Relaxed point defects in Hf5ZrC4 (C2/m)

Each is one defect in a periodic cell, named by the atoms that it adds and removes. Nearby atoms may have rearranged, and its site needn't be the most stable one. Unless it was free, the lattice is the bulk crystal's, which may come from another functional.

One interstitial Br atom (BrC32Hf40Zr8, net moment 0.7 μB), relaxed in r2SCAN with the lattice free:
81
Lattice="1.6273 -6.6181 -6.4524 -1.6273 -6.6181 6.4524 -14.2798 0 -0.019" pbc="T T T"
Hf -8.134 -6.621 -5.332
C -5.924 -6.62 -4.908
Hf -10.878 -8.276 -4.222
Hf -3.72 -6.622 -4.214
Hf -10.896 -4.965 -4.243
C -8.605 -4.965 -3.866
C -8.614 -8.264 -3.826
C -1.475 -6.622 -3.848
Zr 0.783 -6.634 -3.278
Zr -6.303 -4.965 -3.259
Zr -6.306 -8.263 -3.23
C -11.189 -9.928 -2.682
C -4.035 -8.273 -2.654
C -11.212 -6.622 -2.695
C -4.047 -4.965 -2.684
C -11.212 -3.308 -2.695
Hf -8.889 -6.66 -2.38
Hf -8.889 -3.269 -2.38
Hf -8.927 -9.925 -2.259
Hf -1.783 -8.274 -2.289
Hf -1.812 -4.965 -2.309
C -13.857 -11.583 -1.609
C -6.695 -9.926 -1.565
C -13.861 -8.277 -1.612
C -6.673 -6.618 -1.579
C 0.334 -4.965 -1.615
C -6.673 -3.312 -1.579
C -13.86 -1.653 -1.612
Hf -11.829 -4.965 -1.294
Hf -11.645 -11.583 -1.206
Hf -4.484 -9.922 -1.172
Hf -11.659 -8.28 -1.215
Hf -4.462 -6.622 -1.198
Hf -4.462 -3.308 -1.198
Hf -11.659 -1.65 -1.215
Br -9.402 -4.965 -0.547
Hf -7.122 -11.583 -0.011
Hf -0.004 -9.924 -0.032
Hf -7.118 -8.276 -0.01
Hf -0.037 -6.619 -0.031
Hf -6.932 -4.965 0.046
Hf -0.037 -3.31 -0.031
Hf -7.118 -1.653 -0.01
Hf -2.656 -11.583 1.131
Hf -9.761 -9.927 1.12
Hf -2.652 -8.269 1.142
Hf -2.656 -4.965 1.149
Hf -2.652 -1.661 1.142
Hf -9.75 -6.684 1.265
Hf -9.75 -3.246 1.265
C -0.442 -11.583 1.527
C -7.552 -9.928 1.544
C -0.435 -8.271 1.533
C -0.44 -4.965 1.538
C -0.435 -1.658 1.533
C -7.525 -6.621 1.579
C -7.525 -3.309 1.579
Hf -5.347 -9.926 2.239
Hf -12.505 -8.272 2.23
Hf -12.505 -4.965 2.243
Hf -5.337 -6.628 2.273
Hf -5.337 -3.301 2.273
C -3.102 -9.926 2.604
C -10.241 -8.284 2.626
C -3.091 -6.618 2.623
C -3.091 -3.311 2.623
C -10.221 -4.965 2.659
Zr -0.844 -9.913 3.174
Zr -7.933 -8.284 3.222
Zr -0.815 -6.614 3.2
Zr -7.931 -4.965 3.248
Zr -0.815 -3.315 3.2
C -5.663 -8.275 3.798
C -12.817 -6.619 3.771
C -5.659 -4.965 3.823
Hf -3.411 -8.274 4.164
Hf -10.554 -6.622 4.194
Hf -3.404 -4.965 4.172
C -8.322 -6.622 4.887
Hf -6.111 -6.625 5.28
Hf -1.631 -6.623 6.421
